Relaxed structures: Fm-3m BaO(100) on P4/nmm NaMgAs(001)

5 cells of BaO(100) on 4 of NaMgAs(001), with [031] along [100]; the film is strained by +0.1% and +0.1% in the plane and +0.2% along its normal. The learned potential PET-MAD placed the film on the substrate, for up to three pairs of terminations. DFT then relaxed up to 6 Å on each side of the interface, with the rest of the substrate held and the rest of the film rigid, and the same atoms of each slab alone.

The interface (24 As, 35 Ba, 24 Mg, 24 Na and 35 O atoms), relaxed in r2SCAN+rVV10:
142
Lattice="8.7307 0 0 0 8.7307 0 0 0 51.2" pbc="T T F"
Na 4.359 2.186 6.583
Na 8.724 2.186 6.583
Na 4.359 6.552 6.583
Na 8.724 6.552 6.583
As 2.172 0.003 7.504
As 6.537 0.003 7.504
As 2.172 4.369 7.504
As 6.537 4.369 7.504
Mg 4.353 -0.001 9.062
Mg 8.718 -0.001 9.062
Mg 2.173 2.184 9.063
Mg 6.538 2.184 9.063
Mg 4.353 4.365 9.062
Mg 8.718 4.365 9.062
Mg 2.173 6.549 9.063
Mg 6.538 6.549 9.063
As 4.358 2.185 10.591
As 8.723 2.185 10.591
As 4.358 6.55 10.591
As 8.723 6.55 10.591
Na 2.183 0 11.606
Na 6.548 0 11.606
Na 2.183 4.365 11.606
Na 6.548 4.365 11.606
Na 0 2.183 13.515
Na 4.365 2.183 13.515
Na 0 6.548 13.515
Na 4.365 6.548 13.515
As 2.183 0 14.56
As 6.548 0 14.56
As 2.183 4.365 14.56
As 6.548 4.365 14.56
Mg 0 0 16.102
Mg 4.365 0 16.102
Mg 2.183 2.183 16.102
Mg 6.548 2.183 16.102
Mg 0 4.365 16.102
Mg 4.365 4.365 16.102
Mg 2.183 6.548 16.102
Mg 6.548 6.548 16.102
As 0 2.183 17.645
As 4.365 2.183 17.645
As 0 6.548 17.645
As 4.365 6.548 17.645
Na 2.183 0 18.69
Na 6.548 0 18.69
Na 2.183 4.365 18.69
Na 6.548 4.365 18.69
Na 0 2.183 20.599
Na 4.365 2.183 20.599
Na 0 6.548 20.599
Na 4.365 6.548 20.599
As 2.133 4.38 21.634
As 6.559 4.412 21.635
As 2.165 8.685 21.634
As 6.591 8.717 21.635
Mg 2.148 2.151 23.092
Mg 6.575 2.215 23.092
Mg 4.33 4.397 23.092
Mg 4.393 8.7 23.092
Mg 8.709 4.408 23.268
Mg 2.137 6.53 23.267
Mg 6.587 6.567 23.268
Mg 0.015 8.689 23.267
As 4.36 2.183 24.632
As 8.726 2.182 24.691
As 4.362 6.55 24.691
As 8.728 6.549 24.887
Na 6.641 0.751 25.87
Na 2.075 3.612 25.872
Na 5.785 4.465 25.872
Na 2.925 8.63 25.869
Ba 0.69 0.397 28.105
Ba 8.014 3.952 28.107
Ba 2.573 5.843 28.106
Ba 6.132 7.248 28.106
O 6.861 1.108 28.161
Ba 4.353 2.18 28.199
O 1.848 3.262 28.162
O 5.431 4.688 28.161
O 3.275 8.407 28.161
O 8.715 6.547 28.467
O 0.825 0.484 30.784
Ba 6.956 1.285 30.847
Ba 1.749 3.072 30.846
O 7.878 3.874 30.784
Ba 5.245 4.783 30.846
O 2.655 5.706 30.784
O 6.046 7.384 30.784
Ba 3.459 8.307 30.846
O 4.351 2.18 30.879
Ba 8.718 6.543 30.939
Ba 0.859 0.433 33.632
O 6.971 1.306 33.632
Ba 4.352 2.179 33.632
O 1.732 3.053 33.632
Ba 7.844 3.926 33.632
O 5.225 4.799 33.632
Ba 2.606 5.672 33.632
O 8.717 6.545 33.632
Ba 6.098 7.418 33.632
O 3.479 8.291 33.632
O 0.859 0.433 36.395
Ba 6.971 1.306 36.395
O 4.352 2.179 36.395
Ba 1.732 3.053 36.395
O 7.844 3.926 36.395
Ba 5.225 4.799 36.395
O 2.606 5.672 36.395
Ba 8.717 6.545 36.395
O 6.098 7.418 36.395
Ba 3.479 8.291 36.395
Ba 0.859 0.433 39.158
O 6.971 1.306 39.158
Ba 4.352 2.179 39.158
O 1.732 3.053 39.158
Ba 7.844 3.926 39.158
O 5.225 4.799 39.158
Ba 2.606 5.672 39.158
O 8.717 6.545 39.158
Ba 6.098 7.418 39.158
O 3.479 8.291 39.158
Ba 6.973 1.309 41.935
Ba 1.734 3.056 41.935
Ba 5.227 4.802 41.935
Ba 8.719 6.548 41.935
Ba 3.481 8.294 41.935
O 0.848 0.434 41.994
O 4.341 2.18 41.994
O 7.833 3.927 41.994
O 2.595 5.673 41.994
O 6.087 7.419 41.994
O 6.966 1.294 44.527
O 1.728 3.04 44.527
O 5.22 4.786 44.527
O 8.712 6.533 44.527
O 3.474 8.279 44.527
Ba 0.858 0.43 44.663
Ba 4.351 2.176 44.663
Ba 7.843 3.922 44.663
Ba 2.604 5.668 44.663
Ba 6.097 7.415 44.663

The strained slab of Fm-3m BaO(100) alone (35 Ba and 35 O atoms), relaxed in r2SCAN+rVV10:
70
Lattice="8.7307 0 0 0 8.7307 0 0 0 30.24" pbc="T T F"
Ba 0.856 0.434 6.861
Ba 4.35 2.18 6.861
Ba 7.843 3.926 6.861
Ba 2.604 5.674 6.861
Ba 6.096 7.418 6.861
O 6.968 1.308 6.997
O 1.728 3.052 6.997
O 5.22 4.8 6.997
O 8.713 6.546 6.997
O 3.476 8.29 6.997
O 0.856 0.435 9.507
O 4.348 2.182 9.506
O 7.841 3.928 9.507
O 2.602 5.674 9.507
O 6.094 7.42 9.507
Ba 6.97 1.307 9.586
Ba 1.732 3.053 9.586
Ba 5.224 4.8 9.586
Ba 8.716 6.546 9.587
Ba 3.478 8.292 9.586
Ba 0.86 0.436 12.362
O 6.971 1.309 12.362
Ba 4.352 2.182 12.362
O 1.733 3.055 12.362
Ba 7.845 3.928 12.362
O 5.225 4.801 12.362
Ba 2.606 5.674 12.362
O 8.718 6.547 12.362
Ba 6.098 7.42 12.362
O 3.479 8.293 12.362
O 0.86 0.436 15.125
Ba 6.971 1.309 15.125
O 4.352 2.182 15.125
Ba 1.733 3.055 15.125
O 7.845 3.928 15.125
Ba 5.225 4.801 15.125
O 2.606 5.674 15.125
Ba 8.718 6.547 15.125
O 6.098 7.42 15.125
Ba 3.479 8.293 15.125
Ba 0.86 0.436 17.888
O 6.971 1.309 17.888
Ba 4.352 2.182 17.888
O 1.733 3.055 17.888
Ba 7.845 3.928 17.888
O 5.225 4.801 17.888
Ba 2.606 5.674 17.888
O 8.718 6.547 17.888
Ba 6.098 7.42 17.888
O 3.479 8.293 17.888
O 0.849 0.437 20.724
Ba 6.973 1.312 20.665
O 4.341 2.183 20.724
Ba 1.735 3.058 20.665
O 7.833 3.929 20.724
Ba 5.227 4.804 20.665
O 2.595 5.675 20.724
Ba 8.72 6.55 20.665
O 6.087 7.421 20.724
Ba 3.481 8.296 20.665
O 6.967 1.297 23.256
O 1.728 3.043 23.256
O 5.221 4.789 23.256
O 8.713 6.535 23.256
O 3.475 8.281 23.256
Ba 0.859 0.432 23.393
Ba 4.351 2.179 23.393
Ba 7.843 3.925 23.393
Ba 2.605 5.671 23.393
Ba 6.097 7.417 23.393
